Relaxed point defects in YInTe2 (R-3m)

Each is one defect in a periodic cell, named by the atoms that it adds and removes. Nearby atoms may have rearranged, and its site needn't be the most stable one. Unless it was free, the lattice is the bulk crystal's, which may come from another functional.

Zr in place of one Y atom (In12Te24Y11Zr, charge -1, atomic moments summing to 1.1 μB), relaxed in r2SCAN+rVV10:
48
Lattice="-8.7543 2.5272 -8.0166 -2.1886 -8.8451 -8.0166 -10.9429 1.2636 8.0166" pbc="T T T"
In -10.937 -3.774 -12.016
Te -10.922 -6.309 -9.787
Te -6.554 -6.333 -9.786
Te -13.114 -2.511 -9.781
Te -8.754 -2.517 -9.787
Y -17.592 -5.053 -8.03
Y -4.358 -5.093 -8.019
Y -13.138 -5.048 -8.018
Y -8.738 -5.049 -8.002
Y -15.32 -1.267 -8.017
Y -10.905 -1.196 -8.004
Y -6.584 -1.232 -8.018
Te -15.345 -3.804 -6.252
Te -8.739 -7.585 -6.243
Te -4.3 -7.616 -6.24
Te -19.758 -3.824 -6.242
Te -10.937 -3.78 -6.242
Te -6.54 -3.779 -6.236
Te -13.134 -0.004 -6.205
Te -8.74 0.083 -6.241
In -15.339 -6.324 -4.02
In -10.951 -6.326 -4.043
In -6.54 -6.324 -4.002
In -13.142 -2.558 -4.012
In -17.536 -2.549 -4.022
In -8.745 -2.502 -4.007
In -4.351 -2.513 -3.997
In -15.35 1.266 -4.014
In -10.937 1.265 -3.977
In -6.546 1.261 -3.998
Te -13.146 -5.144 -1.778
Te -8.753 -5.055 -1.812
Te -15.345 -1.282 -1.786
Te -10.95 -1.281 -1.776
Te -6.541 -1.259 -1.766
Te -2.13 -1.237 -1.777
Te -13.149 2.526 -1.775
Te -17.59 2.556 -1.778
Y -10.983 -3.865 -0.014
Y -13.148 -0.012 -0.017
Y -8.748 -0.014 -0.002
Y -4.296 -0.008 0.012
Zr -0.002 -0.003 -0.001
Te -8.773 -2.551 1.763
Te -13.134 -2.543 1.769
Te -10.963 1.247 1.767
Te -15.332 1.271 1.767
In -10.951 -1.289 3.996

Zr in place of one Y atom (In12Te24Y11Zr, atomic moments summing to 0.6 μB), relaxed in r2SCAN+rVV10:
48
Lattice="-8.7543 2.5272 -8.0166 -2.1886 -8.8451 -8.0166 -10.9429 1.2636 8.0166" pbc="T T T"
In -10.935 -3.776 -12.011
Te -10.928 -6.311 -9.784
Te -6.559 -6.332 -9.786
Te -13.111 -2.508 -9.78
Te -8.758 -2.521 -9.785
Y -13.135 -5.052 -8.017
Y -4.361 -5.084 -8.02
Y -17.563 -5.048 -8.032
Y -8.737 -5.049 -8
Y -15.32 -1.267 -8.017
Y -10.923 -1.216 -8.001
Y -6.582 -1.24 -8.016
Zr -8.755 2.524 -8.017
Te -4.29 -7.622 -6.273
Te -19.776 -3.837 -6.26
Te -15.349 -3.803 -6.255
Te -8.743 0.094 -6.268
Te -8.739 -7.59 -6.235
Te -10.941 -3.778 -6.235
Te -6.541 -3.781 -6.234
Te -13.139 -0.006 -6.198
In -15.339 -6.325 -4.028
In -10.949 -6.325 -4.041
In -6.536 -6.325 -4.002
In -13.144 -2.56 -4.013
In -17.535 -2.548 -4.002
In -8.744 -2.502 -4.007
In -4.352 -2.514 -4.017
In -15.353 1.266 -4.015
In -10.939 1.265 -3.979
In -6.547 1.263 -3.991
Te -8.749 -5.053 -1.82
Te -15.345 -1.281 -1.788
Te -10.945 -1.283 -1.784
Te -6.538 -1.259 -1.765
Te -2.11 -1.223 -1.759
Te -13.149 2.53 -1.782
Te -13.145 -5.156 -1.75
Te -17.599 2.562 -1.746
Y -10.966 -3.845 -0.017
Y -13.15 -0.013 -0.019
Y -8.751 -0.009 -0.001
Y -4.325 -0.013 0.013
Te -8.776 -2.555 1.761
Te -13.129 -2.54 1.767
Te -10.961 1.249 1.765
Te -15.327 1.272 1.767
In -10.951 -1.286 3.991

Zr in place of one Y atom (In23Te46Y22Zr, charge +1), relaxed in r2SCAN+rVV10:
92
Lattice="-13.1315 2.5272 -8.0166 -10.9429 -11.3722 0 -13.1315 5.0543 8.0166" pbc="T T T"
Te -21.991 -7.655 -6.299
Te -26.144 -7.641 -6.287
Te -13.126 0.135 -6.281
Te -19.708 -3.812 -6.248
Te -17.506 0.003 -6.239
In -28.425 -6.328 -4.007
In -24.07 -6.312 -3.983
In -19.73 -6.342 -4.014
In -15.332 -6.32 -4.017
In -26.254 -2.52 -4.007
In -21.888 -2.523 -4.004
In -17.524 -2.532 -4.005
In -13.13 -2.499 -4.003
In -19.712 1.26 -4.002
In -15.327 1.262 -3.975
In -10.937 1.262 -3.977
In -6.565 1.264 -4.008
Te -19.704 -8.86 -1.767
Te -15.318 -8.854 -1.773
Te -30.651 -5.059 -1.793
Te -26.26 -5.053 -1.779
Te -21.896 -5.055 -1.773
Te -17.528 -5.07 -1.793
Te -13.131 -5.066 -1.795
Te -8.761 -5.078 -1.778
Te -28.447 -1.251 -1.773
Te -19.707 -1.253 -1.762
Te -15.328 -1.262 -1.777
Te -10.935 -1.257 -1.773
Te -6.548 -1.262 -1.756
Te -24.071 -1.25 -1.755
Te -26.267 2.541 -1.761
Te -21.902 2.548 -1.76
Te -17.514 2.525 -1.771
Te -13.136 2.526 -1.775
Y -21.887 -7.582 0.002
Y -17.507 -7.585 -0.002
Y -13.122 -7.592 -0.012
Y -8.76 -7.601 -0.006
Y -32.839 -3.794 -0.013
Y -28.454 -3.783 -0.013
Y -24.073 -3.785 0.002
Y -19.694 -3.79 -0.006
Y -15.326 -3.8 -0.018
Y -10.944 -3.798 -0.009
Y -6.569 -3.796 0.005
Y -30.637 0.005 -0.004
Y -26.262 0.008 0.01
Y -21.88 0.012 0.018
Y -17.512 0 0.006
Y -13.133 -0.005 -0.001
Y -8.752 -0.007 0.014
Y -4.366 0.005 0.014
Zr 0 0.001 0
Y -28.445 3.811 0.006
Y -24.083 3.803 0.012
Y -19.698 3.796 0.003
Y -15.318 3.792 -0.001
Te -24.069 -6.317 1.776
Te -19.692 -6.314 1.771
Te -15.303 -6.336 1.76
Te -10.939 -6.331 1.761
Te -30.658 -2.528 1.756
Te -26.271 -2.533 1.773
Te -21.878 -2.526 1.778
Te -17.499 -2.537 1.762
Te -13.134 -2.54 1.756
Te -8.759 -2.538 1.774
Te -28.445 1.289 1.778
Te -24.075 1.278 1.795
Te -19.678 1.281 1.794
Te -15.31 1.265 1.773
Te -10.946 1.263 1.779
Te -6.555 1.269 1.793
Te -21.888 5.065 1.774
Te -17.501 5.071 1.767
In -26.268 -5.053 3.978
In -21.878 -5.051 3.974
In -17.494 -5.05 4.002
In -24.076 -1.291 4.003
In -19.682 -1.257 4.006
In -15.318 -1.267 4.004
In -10.952 -1.27 4.008
In -21.874 2.531 4.017
In -13.135 2.521 3.984
In -8.781 2.539 4.007
In -17.476 2.552 4.014
Te -19.701 -3.793 6.239
Te -17.497 0.023 6.249
Te -24.08 -3.925 6.282
Te -15.215 3.865 6.299
Te -11.061 3.852 6.287

Zr in place of one Y atom (In12Te24Y11Zr, charge -1, atomic moments summing to 1.1 μB), relaxed in HSE06:
48
Lattice="-8.7543 2.5272 -8.0166 -2.1886 -8.8451 -8.0166 -10.9429 1.2636 8.0166" pbc="T T T"
In -10.935 -3.778 -12.023
Te -10.924 -6.31 -9.77
Te -6.555 -6.326 -9.777
Te -13.115 -2.517 -9.762
Te -8.751 -2.521 -9.777
Y -17.604 -5.057 -8.026
Y -8.741 -5.05 -8.001
Y -4.358 -5.092 -8.019
Y -13.138 -5.048 -8.017
Y -15.321 -1.267 -8.017
Y -10.895 -1.185 -8.009
Y -6.587 -1.232 -8.017
Zr -8.755 2.523 -8.017
Te -8.74 -7.59 -6.261
Te -4.295 -7.615 -6.254
Te -19.756 -3.828 -6.25
Te -15.341 -3.804 -6.272
Te -10.941 -3.779 -6.262
Te -6.544 -3.78 -6.251
Te -8.74 0.086 -6.253
Te -13.132 -0.005 -6.228
In -15.337 -6.325 -4.013
In -10.952 -6.327 -4.041
In -6.536 -6.328 -4.007
In -17.541 -2.55 -4.033
In -13.141 -2.564 -4.008
In -8.746 -2.497 -4.01
In -4.346 -2.512 -3.985
In -15.353 1.268 -4.01
In -10.936 1.266 -3.98
In -6.55 1.262 -4.006
Te -13.147 -5.147 -1.765
Te -8.756 -5.057 -1.79
Te -15.344 -1.28 -1.769
Te -10.945 -1.281 -1.757
Te -2.13 -1.234 -1.768
Te -13.146 2.53 -1.757
Te -17.592 2.556 -1.765
Te -6.545 -1.258 -1.747
Y -10.992 -3.876 -0.009
Y -13.146 -0.011 -0.019
Y -8.748 -0.013 -0.001
Y -4.283 -0.004 0.008
Te -8.773 -2.546 1.744
Te -13.136 -2.54 1.757
Te -10.962 1.248 1.751
Te -15.331 1.264 1.757
In -10.952 -1.284 4.004
